Relaxed structures: P63/mmc Ti2AlN(0001) on Pm-3m LaZn(110)

10 cells of Ti2AlN(0001) on 4 of LaZn(110), with [1-100] along [1-10]; the film is strained by +2.5% and +0.5% in the plane and −0.7% along its normal. The learned potential PET-MAD placed the film on the substrate, for up to three pairs of terminations. DFT then relaxed up to 6 Å on each side of the interface, with the rest of the substrate held and the rest of the film rigid, and the same atoms of each slab alone.

The interface (20 Al, 20 La, 20 N, 40 Ti and 20 Zn atoms), relaxed in r2SCAN+rVV10:
120
Lattice="0 5.2841 0 -14.9456 0 0 0 0 38.4" pbc="T T F"
La -11.21 5.269 7.065
La -7.474 5.269 7.065
La -3.737 5.269 7.065
La -0.001 5.269 7.065
Zn -13.073 2.626 7.197
Zn -9.337 2.626 7.197
Zn -5.6 2.626 7.197
Zn -1.864 2.626 7.197
Zn -13.072 0.005 9.575
Zn -9.336 0.005 9.575
Zn -5.599 0.005 9.575
Zn -1.863 0.005 9.575
La -14.944 2.642 9.748
La -11.207 2.642 9.748
La -7.471 2.642 9.748
La -3.735 2.642 9.748
La -11.209 0 12.3
La -7.473 0 12.3
La -3.736 0 12.3
La 0 0 12.3
Zn -13.077 2.642 12.3
Zn -9.341 2.642 12.3
Zn -5.605 2.642 12.3
Zn -1.868 2.642 12.3
Zn -9.34 0.004 14.826
Zn -1.876 0.005 14.799
Zn -13.09 5.276 14.756
Zn -5.623 0.013 14.866
La -11.257 2.65 15.049
La -0.022 2.667 15.047
La -7.515 2.646 15.113
La -3.729 2.638 15.06
La -14.878 5.269 17.363
La -11.3 5.269 17.381
La -7.507 5.156 17.526
La -3.618 5.238 17.469
Zn -5.465 2.796 17.936
Zn -13.15 2.741 18.021
Zn -9.724 2.727 18.019
Zn -1.571 2.738 18.032
Ti -11.724 1.838 20.185
Ti -2.798 1.797 20.231
Ti -14.733 1.855 20.173
Ti -13.226 4.498 20.239
Ti -1.308 4.48 20.246
Ti -5.778 1.739 20.299
Ti -8.722 1.762 20.268
Ti -7.24 4.428 20.314
Ti -4.303 4.439 20.285
Ti -10.21 4.463 20.262
N -13.234 0.967 21.335
N -1.282 0.956 21.35
N -14.732 3.6 21.336
N -11.735 3.592 21.345
N -10.241 0.939 21.374
N -7.257 0.902 21.448
N -4.27 0.916 21.414
N -5.763 3.537 21.414
N -8.748 3.551 21.391
N -2.781 3.57 21.368
Ti -14.73 0.081 22.509
Ti -11.742 0.074 22.517
Ti -2.769 0.053 22.536
Ti -13.235 2.709 22.494
Ti -10.253 2.695 22.519
Ti -4.262 2.684 22.543
Ti -1.276 2.704 22.504
Ti -8.759 0.04 22.555
Ti -5.757 0.03 22.567
Ti -7.261 2.678 22.557
Al -14.73 1.796 24.755
Al -11.741 1.796 24.755
Al -8.752 1.796 24.755
Al -5.763 1.796 24.755
Al -2.773 1.796 24.755
Al -13.235 4.438 24.755
Al -10.246 4.438 24.755
Al -7.257 4.438 24.755
Al -4.268 4.438 24.755
Al -1.279 4.438 24.755
Ti -14.731 0.04 26.95
Ti -11.742 0.04 26.95
Ti -8.753 0.04 26.95
Ti -5.764 0.04 26.95
Ti -2.775 0.04 26.95
Ti -13.237 2.682 26.95
Ti -10.248 2.682 26.95
Ti -7.258 2.682 26.95
Ti -4.269 2.682 26.95
Ti -1.28 2.682 26.95
N -13.237 0.924 28.089
N -10.248 0.924 28.089
N -7.259 0.924 28.089
N -4.27 0.924 28.089
N -1.281 0.924 28.089
N -14.732 3.566 28.089
N -11.743 3.566 28.089
N -8.754 3.566 28.089
N -5.764 3.566 28.089
N -2.775 3.566 28.089
Ti -14.731 1.804 29.248
Ti -11.742 1.804 29.248
Ti -8.753 1.804 29.248
Ti -5.763 1.804 29.248
Ti -2.774 1.804 29.248
Ti -13.236 4.446 29.248
Ti -10.247 4.446 29.248
Ti -7.258 4.446 29.248
Ti -4.269 4.446 29.248
Ti -1.28 4.446 29.248
Al -14.729 0.056 31.465
Al -11.739 0.056 31.465
Al -8.75 0.056 31.465
Al -5.761 0.056 31.465
Al -2.772 0.056 31.465
Al -13.234 2.697 31.465
Al -10.245 2.697 31.465
Al -7.256 2.697 31.465
Al -4.267 2.697 31.465
Al -1.278 2.697 31.465

The strained slab of P63/mmc Ti2AlN(0001) alone (20 Al, 20 N and 40 Ti atoms), relaxed in r2SCAN+rVV10:
80
Lattice="0 5.2841 0 -14.9456 0 0 0 0 25.6" pbc="T T F"
Ti -14.779 1.633 7.194
Ti -11.79 1.633 7.194
Ti -8.801 1.633 7.195
Ti -5.812 1.633 7.195
Ti -2.822 1.633 7.194
Ti -13.285 4.275 7.194
Ti -10.295 4.275 7.194
Ti -7.306 4.275 7.194
Ti -4.317 4.275 7.194
Ti -1.328 4.275 7.194
N -13.284 0.751 8.301
N -10.295 0.751 8.301
N -7.306 0.751 8.302
N -4.317 0.751 8.302
N -1.328 0.751 8.301
N -14.779 3.393 8.301
N -11.79 3.393 8.302
N -8.801 3.393 8.301
N -5.812 3.393 8.301
N -2.822 3.393 8.301
Ti -13.284 2.514 9.454
Ti -10.295 2.514 9.453
Ti -7.306 2.514 9.453
Ti -4.317 2.514 9.454
Ti -1.328 2.514 9.454
Ti -14.779 5.156 9.454
Ti -11.79 5.156 9.454
Ti -8.801 5.156 9.453
Ti -5.812 5.156 9.453
Ti -2.822 5.156 9.453
Al -14.778 1.62 11.683
Al -11.789 1.62 11.683
Al -8.8 1.62 11.683
Al -5.811 1.62 11.683
Al -2.822 1.62 11.683
Al -13.284 4.262 11.683
Al -10.295 4.262 11.683
Al -7.306 4.262 11.683
Al -4.317 4.262 11.683
Al -1.327 4.262 11.683
Ti -13.285 2.506 13.877
Ti -10.296 2.506 13.877
Ti -7.307 2.506 13.877
Ti -4.318 2.506 13.877
Ti -1.329 2.506 13.877
Ti -14.78 5.149 13.877
Ti -11.791 5.149 13.877
Ti -8.802 5.149 13.877
Ti -5.812 5.149 13.877
Ti -2.823 5.149 13.877
N -13.286 0.748 15.017
N -10.297 0.748 15.017
N -7.308 0.748 15.017
N -4.318 0.748 15.017
N -1.329 0.748 15.017
N -14.78 3.39 15.017
N -11.791 3.39 15.017
N -8.802 3.39 15.017
N -5.813 3.39 15.017
N -2.824 3.39 15.017
Ti -14.779 1.628 16.176
Ti -11.79 1.628 16.176
Ti -8.801 1.628 16.176
Ti -5.812 1.628 16.176
Ti -2.823 1.628 16.176
Ti -13.285 4.27 16.176
Ti -10.296 4.27 16.176
Ti -7.307 4.27 16.176
Ti -4.317 4.27 16.176
Ti -1.328 4.27 16.176
Al -13.283 2.522 18.393
Al -10.293 2.522 18.393
Al -7.304 2.522 18.393
Al -4.315 2.522 18.393
Al -1.326 2.522 18.393
Al -14.777 5.164 18.393
Al -11.788 5.164 18.393
Al -8.799 5.164 18.393
Al -5.81 5.164 18.393
Al -2.821 5.164 18.393

The interface (20 Al, 20 La, 20 N, 40 Ti and 20 Zn atoms), relaxed in r2SCAN+rVV10:
120
Lattice="0 5.2841 0 -14.9456 0 0 0 0 38.4" pbc="T T F"
La -11.21 5.269 7.142
La -7.474 5.269 7.142
La -3.737 5.269 7.142
La -0.001 5.269 7.142
Zn -13.073 2.626 7.274
Zn -9.337 2.626 7.274
Zn -5.6 2.626 7.274
Zn -1.864 2.626 7.274
Zn -13.072 0.005 9.651
Zn -9.336 0.005 9.651
Zn -5.599 0.005 9.651
Zn -1.863 0.005 9.651
La -14.944 2.642 9.824
La -11.207 2.642 9.824
La -7.471 2.642 9.824
La -3.735 2.642 9.824
La -11.209 0 12.377
La -7.473 0 12.377
La -3.736 0 12.377
La 0 0 12.377
Zn -13.077 2.642 12.377
Zn -9.341 2.642 12.377
Zn -5.605 2.642 12.377
Zn -1.868 2.642 12.377
Zn -5.596 0 14.862
Zn -13.064 5.277 14.925
Zn -9.339 5.283 14.935
Zn -1.861 5.283 14.855
La -14.925 2.65 15.103
La -11.186 2.634 15.119
La -7.45 2.649 15.105
La -3.713 2.654 15.1
La -3.726 5.13 17.445
La -7.391 0 17.542
La -0.084 5.245 17.523
La -11.212 0.154 17.648
Zn -13.079 2.714 18.022
Zn -9.346 2.725 18.018
Zn -5.386 2.522 18.074
Zn -2.022 2.527 18.062
Al -2.113 4.139 20.142
Al -9.475 1.245 20.22
Al -12.834 1.269 20.227
Al -6.563 1.457 20.22
Al -0.762 1.502 20.202
Al -3.665 1.58 20.152
Al -11.142 3.629 20.15
Al -14.034 3.937 20.213
Al -8.245 3.885 20.217
Al -5.259 4.115 20.153
Ti -3.677 4.958 22.349
Ti -11.146 2.209 22.41
Ti -14.138 2.27 22.43
Ti -8.155 2.259 22.433
Ti -5.172 2.312 22.412
Ti -2.178 2.317 22.408
Ti -12.621 4.88 22.426
Ti -9.666 4.873 22.434
Ti -6.687 4.924 22.387
Ti -0.663 4.935 22.373
N -5.172 0.529 23.537
N -2.177 0.532 23.532
N -3.673 3.192 23.537
N -14.126 0.501 23.56
N -11.145 0.476 23.574
N -8.167 0.494 23.566
N -12.636 3.129 23.565
N -9.657 3.123 23.568
N -6.663 3.168 23.558
N -0.685 3.175 23.551
Ti -12.638 1.376 24.72
Ti -9.655 1.374 24.721
Ti -6.661 1.39 24.713
Ti -3.673 1.406 24.699
Ti -0.686 1.394 24.709
Ti -14.139 4.03 24.718
Ti -11.147 4.008 24.727
Ti -8.154 4.025 24.723
Ti -5.165 4.053 24.701
Ti -2.181 4.057 24.697
Al -14.136 2.288 26.924
Al -11.146 2.288 26.924
Al -8.157 2.288 26.924
Al -5.168 2.288 26.924
Al -2.179 2.288 26.924
Al -12.641 4.929 26.924
Al -9.652 4.929 26.924
Al -6.663 4.929 26.924
Al -3.674 4.929 26.924
Al -0.685 4.929 26.924
Ti -12.64 1.399 29.143
Ti -9.651 1.399 29.143
Ti -6.662 1.399 29.143
Ti -3.673 1.399 29.143
Ti -0.684 1.399 29.143
Ti -14.135 4.041 29.143
Ti -11.146 4.041 29.143
Ti -8.156 4.041 29.143
Ti -5.167 4.041 29.143
Ti -2.178 4.041 29.143
N -14.136 0.518 30.267
N -11.146 0.518 30.267
N -8.157 0.518 30.267
N -5.168 0.518 30.267
N -2.179 0.518 30.267
N -12.641 3.16 30.267
N -9.652 3.16 30.267
N -6.663 3.16 30.267
N -3.674 3.16 30.267
N -0.685 3.16 30.267
Ti -14.133 2.275 31.397
Ti -11.144 2.275 31.397
Ti -8.155 2.275 31.397
Ti -5.166 2.275 31.397
Ti -2.177 2.275 31.397
Ti -12.639 4.917 31.397
Ti -9.65 4.917 31.397
Ti -6.661 4.917 31.397
Ti -3.672 4.917 31.397
Ti -0.682 4.917 31.397

The strained slab of P63/mmc Ti2AlN(0001) alone (20 Al, 20 N and 40 Ti atoms), relaxed in r2SCAN+rVV10:
80
Lattice="0 5.2841 0 -14.9456 0 0 0 0 25.6" pbc="T T F"
Al -12.538 1.343 7.188
Al -9.549 1.343 7.187
Al -6.56 1.343 7.187
Al -3.571 1.343 7.187
Al -0.582 1.343 7.187
Al -14.033 3.985 7.187
Al -11.044 3.985 7.187
Al -8.055 3.985 7.187
Al -5.066 3.985 7.187
Al -2.076 3.985 7.187
Ti -14.034 2.236 9.392
Ti -11.045 2.236 9.392
Ti -8.056 2.236 9.392
Ti -5.067 2.236 9.392
Ti -2.078 2.236 9.392
Ti -12.54 4.878 9.392
Ti -9.55 4.878 9.392
Ti -6.561 4.878 9.392
Ti -3.572 4.878 9.392
Ti -0.583 4.878 9.392
N -14.034 0.473 10.561
N -11.045 0.473 10.561
N -8.056 0.473 10.561
N -5.067 0.473 10.561
N -2.078 0.473 10.561
N -12.54 3.115 10.561
N -9.55 3.115 10.561
N -6.561 3.115 10.561
N -3.572 3.115 10.561
N -0.583 3.115 10.561
Ti -12.54 1.351 11.708
Ti -9.551 1.351 11.708
Ti -6.562 1.351 11.708
Ti -3.572 1.351 11.708
Ti -0.583 1.351 11.708
Ti -14.034 3.993 11.708
Ti -11.045 3.993 11.708
Ti -8.056 3.993 11.708
Ti -5.067 3.993 11.708
Ti -2.078 3.993 11.708
Al -14.035 2.249 13.919
Al -11.046 2.249 13.919
Al -8.057 2.249 13.919
Al -5.068 2.249 13.919
Al -2.079 2.249 13.919
Al -12.541 4.891 13.919
Al -9.552 4.891 13.919
Al -6.563 4.891 13.919
Al -3.574 4.891 13.919
Al -0.585 4.891 13.919
Ti -12.54 1.36 16.138
Ti -9.551 1.36 16.138
Ti -6.562 1.36 16.138
Ti -3.573 1.36 16.138
Ti -0.584 1.36 16.138
Ti -14.035 4.002 16.138
Ti -11.046 4.002 16.138
Ti -8.056 4.002 16.138
Ti -5.067 4.002 16.138
Ti -2.078 4.002 16.138
N -14.035 0.479 17.262
N -11.046 0.479 17.262
N -8.057 0.479 17.262
N -5.068 0.479 17.262
N -2.079 0.479 17.262
N -12.541 3.121 17.262
N -9.552 3.121 17.262
N -6.563 3.121 17.262
N -3.574 3.121 17.262
N -0.585 3.121 17.262
Ti -14.033 2.236 18.392
Ti -11.044 2.236 18.392
Ti -8.055 2.236 18.392
Ti -5.066 2.236 18.392
Ti -2.077 2.236 18.392
Ti -12.539 4.878 18.392
Ti -9.55 4.878 18.392
Ti -6.561 4.878 18.392
Ti -3.571 4.878 18.392
Ti -0.582 4.878 18.392
